Relaxed surfaces of LaY2Si6N11 (P4bm)

Miller indices refer to the conventional cell with roughly a = 10.0 Å, c = 4.9 Å. A slab's termination, or an adsorbate's site, needn't be the most stable one. Unless it was free, the lattice is the bulk crystal's, which may come from another functional.

A (111) slab (6 La, 66 N, 36 Si and 12 Y atoms), relaxed in r2SCAN with the first 44 atoms held:
120
Lattice="11.1511 0 0 2.1273 10.9463 0 0 0 27.6853" pbc="T T F"
La 2.344 1.932 11.713
La 8.983 7.405 11.713
N 6.536 8.219 11.835
N 4.803 10.321 11.835
Y 7.372 10.674 12.148
N 6.093 3.285 12.512
N 11.026 10.827 12.512
Si 10.479 0.626 12.685
Si 7.125 4.694 12.685
Si 1.188 5.576 12.948
N 1.246 3.858 13.036
N 10.664 5.961 13.036
N 5.967 5.865 13.253
Si 5.967 7.58 13.332
Si 4.067 9.884 13.332
N 2.384 10.212 13.253
Y 4.055 4.555 13.626
Y 11.884 8.585 13.626
N 4.025 1.944 13.672
N 9.315 9.054 13.672
N 4.387 8.213 13.761
N 10.479 1.849 13.89
Si 5.7 2.27 13.894
N 8.326 4.461 13.89
Si 9.955 10.636 13.894
N 6.73 0.952 13.958
N 2.218 6.425 13.958
Si 11.637 3.062 14.363
Si 9.738 5.366 14.363
N 6.896 8.088 14.716
N 4.743 10.699 14.716
Si 3.315 7.329 14.841
Si 3.098 1.374 15.01
Si 8.579 8.253 15.01
Y 8.567 2.466 15.104
N 5.758 3.372 15.214
N 11.048 10.482 15.214
N 10.605 4.146 15.279
N 1.687 2.337 15.353
N 9.255 6.683 15.353
La 0.217 0.178 15.728
La 6.856 5.652 15.728
N 4.409 6.465 15.85
N 2.676 8.568 15.85
N 5.756 0.15 8.284
N 11.234 1.384 8.516
N 8.012 5.292 8.517
Si 1.521 2.151 8.793
Si 9.041 6.556 8.793
N 2.719 1.013 8.921
N 8.154 7.95 8.921
Si 4.333 0.581 9.249
N 3.696 5.698 9.191
N 1.786 8.013 9.189
Si 8.037 9.617 9.249
Si 3.242 7.268 9.332
Y 7.158 1.304 9.486
Y 6.089 6.186 9.595
Y 2.719 10.27 9.595
N 9.265 0.016 9.697
N 1.567 3.583 9.675
N 6.294 3.619 9.697
N 10.457 6.326 9.672
N 4.465 8.277 9.741
Si 10.091 1.515 9.79
Si 7.923 4.144 9.791
N 9.087 2.896 9.89
N 6.507 9.961 9.93
Si 2.705 4.784 10.255
Si 11.851 7.216 10.253
N 9.044 10.032 10.65
N 4.93 1.492 10.651
Si 5.439 9.08 10.85
Si 5.254 3.153 10.973
Y 10.757 4.273 10.994
Si 10.737 10.031 10.973
N 11.107 1.289 11.205
N 7.895 5.184 11.206
N 1.543 5.868 11.157
N 3.801 4.022 11.333
N 11.311 8.437 11.328
Y 5.253 8.932 16.191
N 3.994 1.54 16.511
N 8.875 9.103 16.521
Si 4.986 2.975 16.719
Si 10.497 9.792 16.704
Si 10.292 3.817 17.006
N 10.273 2.109 17.059
N 8.7 4.416 17.237
N 11.375 8.395 17.173
N 3.773 4.102 17.327
Si 1.914 8.164 17.341
Si 3.823 5.826 17.361
Y 1.92 2.739 17.564
N 2.259 6.477 17.706
Y 9.624 6.881 17.696
N 6.281 2.956 17.83
N 6.496 10.004 17.77
N 8.554 0.065 17.87
N 1.949 0.408 17.894
N 7.32 7.353 17.896
Si 3.692 0.566 18.011
N 11.564 4.417 17.959
Si 7.84 9.038 18.01
Si 9.546 1.354 18.488
Si 7.741 3.68 18.511
Si 12.109 5.853 18.589
N 2.475 9.119 18.616
N 4.843 6.184 18.68
Si 6.472 6.282 18.847
Si 2.848 10.697 18.825
Y 6.625 0.814 18.889
N 4.234 1.614 19.233
N 8.369 2.306 19.289
N 8.919 9.367 19.253
N 10.714 0.669 19.536
N 7.113 4.922 19.544
N 11.155 6.812 19.485
La 4.838 3.795 19.681
La 11.222 9.205 19.735

A (110) slab (4 La, 44 N, 24 Si and 8 Y atoms), relaxed in r2SCAN:
80
Lattice="4.8705 0 0 0 14.1863 0 0 0 29.8263" pbc="T T F"
La 0.293 13.978 8.005
N 3.658 12.476 8.448
N 3.065 9.33 8.638
Y 0.038 10.204 8.826
N 0.865 2.074 9.071
N 3.313 3.6 9.164
N 0.811 4.973 9.215
Si 2.429 5.111 9.224
Si 2.5 2.116 9.256
N 3.319 0.722 9.518
N 3.147 6.509 9.595
Si 0.14 3.522 9.695
Si 2.62 8.199 9.781
Si 2.881 13.181 9.787
N 0.908 8.265 10.044
N 1.173 13.041 9.963
Y 4.827 6.293 11.125
Si 0.409 12.299 11.349
N 3.633 12.911 11.328
N 0.211 3.394 11.373
N 3.471 8.427 11.384
Si 0.273 8.982 11.444
Y 0.14 0.951 11.537
N 0.376 10.649 11.502
N 1.061 13.181 12.673
N 0.951 8.145 12.776
Si 2.762 13.294 12.824
Si 2.668 7.961 12.855
N 3.278 0.754 13.005
Si 0.268 3.536 13.042
N 3.222 6.319 13.038
N 3.489 3.531 13.622
N 0.966 2.115 13.759
N 0.982 4.828 13.919
Si 2.677 2.03 13.99
Si 2.688 5.025 14.024
Y 4.826 10.591 13.982
N 3.216 8.887 14.206
N 3.275 12.35 14.16
La 0.109 7.05 14.867
La 0.109 14.143 14.959
N 3.216 1.794 15.62
N 3.275 5.257 15.666
Y 4.826 3.498 15.844
Si 2.677 9.123 15.836
Si 2.688 12.118 15.802
N 0.982 11.921 15.908
N 0.966 9.208 16.068
N 3.489 10.624 16.204
N 3.278 7.848 16.821
Si 0.268 10.629 16.784
N 3.222 13.412 16.788
Si 2.668 0.868 16.971
Si 2.762 6.201 17.003
N 0.951 1.052 17.05
N 1.061 6.088 17.153
N 0.376 3.556 18.324
Y 0.14 8.044 18.289
N 3.471 1.334 18.443
Si 0.273 1.888 18.383
Si 0.409 5.205 18.477
N 3.633 5.818 18.498
N 0.211 10.487 18.453
Y 4.827 13.386 18.701
N 0.908 1.172 19.783
N 1.173 5.948 19.864
Si 2.62 1.106 20.045
Si 2.881 6.088 20.04
Si 0.14 10.615 20.131
N 3.147 13.602 20.231
N 3.319 7.815 20.308
Si 2.5 9.209 20.57
N 0.811 12.066 20.611
Si 2.429 12.204 20.602
N 3.313 10.693 20.662
N 0.865 9.167 20.755
Y 0.038 3.111 21
N 3.065 2.237 21.188
N 3.658 5.382 21.378
La 0.293 6.885 21.822

A (111) slab (6 La, 66 N, 36 Si and 12 Y atoms), relaxed in r2SCAN with the first 40 atoms held:
120
Lattice="11.1511 0 0 2.1273 10.9463 0 0 0 27.321" pbc="T T F"
N 6.093 3.285 11.835
N 11.026 10.827 11.835
Si 10.479 0.626 12.008
Si 7.125 4.694 12.008
Si 1.188 5.576 12.271
N 1.246 3.858 12.359
N 10.664 5.961 12.359
N 5.967 5.865 12.576
N 2.384 10.212 12.576
Si 5.967 7.58 12.655
Si 4.067 9.884 12.655
Y 4.055 4.555 12.949
Y 11.884 8.585 12.949
N 4.025 1.944 12.995
N 9.315 9.054 12.995
N 4.387 8.213 13.084
N 10.479 1.849 13.213
Si 5.7 2.27 13.217
N 8.326 4.461 13.213
Si 9.955 10.636 13.217
N 6.73 0.952 13.281
N 2.218 6.425 13.281
Si 11.637 3.062 13.686
Si 9.738 5.366 13.686
N 6.896 8.088 14.039
N 4.743 10.699 14.039
Si 3.315 7.329 14.164
Si 3.098 1.374 14.332
Si 8.579 8.253 14.332
Y 8.567 2.466 14.427
N 5.758 3.372 14.537
N 11.048 10.482 14.537
N 10.605 4.146 14.601
N 1.687 2.337 14.675
N 9.255 6.683 14.675
La 0.217 0.178 15.051
La 6.856 5.652 15.051
N 4.409 6.465 15.173
N 2.676 8.568 15.173
Y 5.245 8.92 15.486
N 11.048 1.39 7.829
N 7.984 5.107 7.829
Si 1.29 2.148 8.242
Si 8.994 6.33 8.242
N 2.483 0.967 8.382
N 8.062 7.726 8.382
N 3.624 5.656 8.543
N 1.732 7.952 8.543
Si 3.195 7.23 8.714
Y 6.018 6.011 8.842
Y 2.537 10.233 8.842
Si 3.961 0.64 8.996
Si 8.024 9.24 8.996
N 6.511 9.964 8.998
Si 9.885 1.431 9.132
N 1.482 3.573 9.072
N 6.101 3.746 9.053
Si 7.802 3.958 9.132
N 10.429 6.246 9.072
N 4.43 8.248 9.09
N 11.48 10.748 9.053
N 9.034 2.851 9.378
Si 2.646 4.756 9.629
Si 11.812 7.163 9.629
Si 5.425 9.068 10.136
N 4.771 1.465 10.153
N 8.988 9.877 10.153
Si 5.206 3.141 10.327
Si 10.716 9.984 10.327
Y 10.633 4.169 10.388
N 11.059 1.297 10.519
N 7.895 5.135 10.519
N 1.546 5.871 10.523
N 3.73 3.988 10.717
N 11.266 8.373 10.717
La 2.273 1.95 11.172
La 8.987 7.332 11.172
N 6.544 8.255 11.157
N 4.84 10.322 11.157
Y 7.326 10.636 11.754
N 3.98 1.508 15.838
N 8.879 9.092 15.838
Si 4.999 2.93 16.026
Si 10.469 9.821 16.026
Si 10.206 3.817 16.311
N 10.328 2.112 16.443
N 8.555 4.262 16.443
N 3.846 4.101 16.581
N 11.399 8.466 16.581
Si 3.819 5.803 16.651
Si 1.913 8.115 16.651
Y 1.901 2.863 17.008
N 2.262 6.461 17.039
Y 9.812 6.794 17.008
N 6.472 9.931 17.096
N 8.442 0.113 17.163
N 1.903 0.414 17.213
N 6.233 2.792 17.163
N 7.408 7.263 17.213
Si 3.663 0.519 17.317
N 11.25 4.678 17.278
Si 7.848 8.97 17.317
Si 9.489 1.341 17.794
Si 7.639 3.586 17.794
N 4.79 6.392 18.028
N 2.677 8.956 18.028
Si 6.459 6.261 18.144
Si 2.866 10.619 18.144
Si 1.145 5.54 18.243
Y 6.559 0.81 18.274
N 4.168 1.496 18.593
N 8.363 2.298 18.65
N 8.902 9.279 18.593
N 10.603 0.451 18.779
N 6.978 4.849 18.779
La 4.561 3.713 19.081
N 2.408 4.721 19.055
N 11.732 6.936 19.055
La 11.154 9.242 19.081
Y 2.963 7.039 19.259

A (001) slab (6 La, 66 N, 36 Si and 12 Y atoms), relaxed in r2SCAN with the first 52 atoms held:
120
Lattice="10.0312 0 0 0 10.0312 0 0 0 30.1367" pbc="T T F"
Y 3.169 1.846 12.576
Y 8.185 3.169 12.576
Y 1.846 6.862 12.576
Y 6.862 8.185 12.576
La 0 0 12.69
La 5.016 5.016 12.69
Si 6.198 1.182 12.901
Si 1.182 3.833 12.901
Si 8.849 6.198 12.901
Si 3.833 8.849 12.901
N 5.016 0 12.979
N 0 5.016 12.979
N 7.737 0.794 13.567
N 0.794 2.295 13.567
N 5.81 2.721 13.567
N 2.721 4.221 13.567
N 7.31 5.81 13.567
N 4.221 7.31 13.567
N 9.237 7.737 13.567
N 2.295 9.237 13.567
Si 7.935 0.808 15.279
Si 0.808 2.096 15.279
Si 5.824 2.92 15.279
Si 2.92 4.208 15.279
Si 7.111 5.824 15.279
Si 4.208 7.111 15.279
Si 9.223 7.935 15.279
Si 2.096 9.223 15.279
N 1.827 0.795 15.832
N 9.236 1.827 15.832
N 4.22 3.188 15.832
N 6.843 4.22 15.832
N 3.188 5.811 15.832
N 5.811 6.843 15.832
N 0.795 8.204 15.832
N 8.204 9.236 15.832
N 6.575 1.56 16.095
N 1.56 3.456 16.095
N 8.471 6.575 16.095
N 3.456 8.471 16.095
Y 3.169 1.846 17.446
Y 8.185 3.169 17.446
Y 1.846 6.862 17.446
Y 6.862 8.185 17.446
La 0 0 17.561
La 5.016 5.016 17.561
N 5.016 0 17.849
Si 6.198 1.182 17.772
Si 1.182 3.833 17.772
N 0 5.016 17.849
Si 8.849 6.198 17.772
Si 3.833 8.849 17.772
N 5.016 0 7.85
N 0 5.016 7.85
La 0 0 8.055
La 5.016 5.016 8.055
Si 6.116 1.1 8.377
Si 1.1 3.916 8.377
Si 8.931 6.116 8.377
Si 3.916 8.931 8.377
N 7.73 0.727 8.699
N 0.727 2.301 8.699
N 5.742 2.714 8.699
N 2.714 4.289 8.699
N 7.317 5.742 8.699
N 4.289 7.317 8.699
N 9.304 7.73 8.699
N 2.301 9.304 8.699
Si 7.953 0.819 10.413
Si 0.819 2.079 10.413
Si 5.835 2.937 10.413
Si 2.937 4.196 10.413
Si 7.094 5.835 10.413
Si 4.196 7.094 10.413
Si 9.212 7.953 10.413
Si 2.079 9.212 10.413
N 1.807 0.777 10.993
N 9.254 1.807 10.993
N 4.239 3.209 10.993
N 6.822 4.239 10.993
N 3.209 5.792 10.993
N 5.792 6.822 10.993
N 0.777 8.224 10.993
N 8.224 9.254 10.993
N 6.572 1.556 11.212
N 1.556 3.459 11.212
N 8.475 6.572 11.212
N 3.459 8.475 11.212
N 7.731 0.8 18.445
N 0.8 2.301 18.445
N 5.816 2.715 18.445
N 2.715 4.216 18.445
N 7.316 5.816 18.445
N 4.216 7.316 18.445
N 9.231 7.731 18.445
N 2.301 9.231 18.445
Si 7.926 0.831 20.162
Si 0.831 2.105 20.162
Si 5.846 2.91 20.162
Si 2.91 4.185 20.162
Si 7.121 5.846 20.162
Si 4.185 7.121 20.162
Si 9.201 7.926 20.162
Si 2.105 9.201 20.162
N 1.837 0.777 20.638
N 9.255 1.837 20.638
N 4.239 3.179 20.638
N 6.853 4.239 20.638
N 3.179 5.792 20.638
N 5.792 6.853 20.638
N 0.777 8.194 20.638
N 8.194 9.255 20.638
N 6.642 1.626 21.076
N 1.626 3.389 21.076
N 8.405 6.642 21.076
N 3.389 8.405 21.076
Y 3.181 1.834 21.852
Y 8.197 3.181 21.852
Y 1.834 6.85 21.852
Y 6.85 8.197 21.852

A (101) slab (6 La, 66 N, 36 Si and 12 Y atoms), relaxed in r2SCAN with the first 50 atoms held:
120
Lattice="10.0312 0 0 0 11.1511 0 0 0 29.5612" pbc="T T F"
Y 1.846 1.394 12.069
Si 0.808 7.312 12.201
N 4.22 8.536 12.221
N 1.56 8.891 12.341
N 9.237 2.614 12.578
Si 8.849 0.939 12.651
N 4.221 2.23 12.764
Si 7.935 6.153 12.764
N 9.236 7.311 12.816
La 5.016 10.935 12.978
N 6.575 7.186 13.169
N 0 11.06 13.238
N 1.827 6.383 13.266
N 7.31 0.881 13.42
Si 2.096 4.699 13.47
Y 8.185 9.224 13.682
Si 1.182 9.963 13.684
Si 9.223 3.541 14.032
N 8.204 4.952 13.961
N 2.721 10.603 14.114
Y 3.169 8.033 14.259
Si 4.208 2.8 14.392
N 0.795 4.024 14.412
N 3.456 4.379 14.532
Si 6.198 7.578 14.842
N 5.81 9.253 14.769
Si 7.111 1.641 14.955
N 5.811 2.799 15.006
N 0.794 8.869 14.955
La 0 6.423 15.169
N 8.471 2.674 15.36
N 5.016 6.549 15.428
N 3.188 1.871 15.457
N 7.737 7.52 15.61
Si 2.92 0.188 15.66
Y 6.862 4.712 15.872
Si 3.833 5.451 15.875
N 6.843 0.44 16.152
Si 5.824 10.18 16.223
N 2.295 6.091 16.304
Y 1.846 3.522 16.45
Si 0.808 9.439 16.583
N 4.22 10.663 16.603
N 1.56 11.018 16.722
Si 8.849 3.066 17.033
N 9.237 4.741 16.959
N 4.221 4.358 17.146
Si 7.935 8.28 17.145
N 9.236 9.439 17.197
La 5.016 1.911 17.36
Si 1.118 5.127 8.039
N 1.973 3.718 8.104
N 2.022 6.504 8.107
N 9.524 0.406 8.279
N 9.493 5.205 8.33
N 0.053 8.594 8.548
Si 8.078 4.334 8.622
Si 9.194 9.992 8.589
N 6.748 5.339 8.715
Y 4.171 6.991 8.81
Si 2.025 2.581 9.244
Si 1.33 7.69 9.209
N 7.68 9.563 9.208
N 8.244 2.893 9.45
Si 9.232 1.431 9.555
Y 8.373 7.316 9.587
N 2.821 8.391 9.741
N 0.762 1.995 10.128
N 3.466 2.226 10.091
Si 4.202 0.702 10.253
N 5.826 0.569 10.384
Si 6.271 5.442 10.401
N 5.774 7.098 10.41
Si 7.172 10.552 10.499
N 0.598 6.839 10.553
N 8.423 0.615 10.942
N 5.25 4.234 11.002
La 0.052 4.389 10.966
N 3.131 10.863 11.031
N 7.803 5.402 11.22
Si 2.94 9.136 11.267
Y 6.914 2.578 11.444
Si 3.901 3.396 11.498
Si 5.805 8.055 11.842
N 6.817 9.48 11.794
N 2.317 3.907 11.923
N 0.161 2.175 17.511
N 1.844 8.517 17.608
N 6.563 9.325 17.57
Si 2.096 6.856 17.836
N 7.379 2.909 17.905
Y 8.251 0.146 18.148
Si 1.085 0.901 18.096
N 8.171 7.024 18.235
Si 9.172 5.661 18.429
N 2.684 1.448 18.634
Y 3.096 10.063 18.646
N 0.747 6.2 18.699
Si 4.224 4.933 18.774
N 3.449 6.469 18.898
N 0.402 11.012 19.217
N 6.073 0.221 19.33
Si 6.21 9.609 19.336
Si 7.25 3.763 19.439
N 5.799 4.758 19.382
N 4.744 8.846 19.709
La 10.002 8.778 19.709
N 8.472 4.915 19.824
Si 3.189 2.309 19.947
N 3.161 3.984 19.925
Y 6.826 6.872 20.044
N 7.596 9.064 20.117
Si 3.825 7.576 20.377
Si 5.833 1.392 20.475
Y 1.751 5.779 20.557
N 6.849 2.669 20.733
N 2.179 7.918 20.734
N 4.281 1.723 21.051
N 4.678 6.431 21.358
La 5.081 4.259 21.693
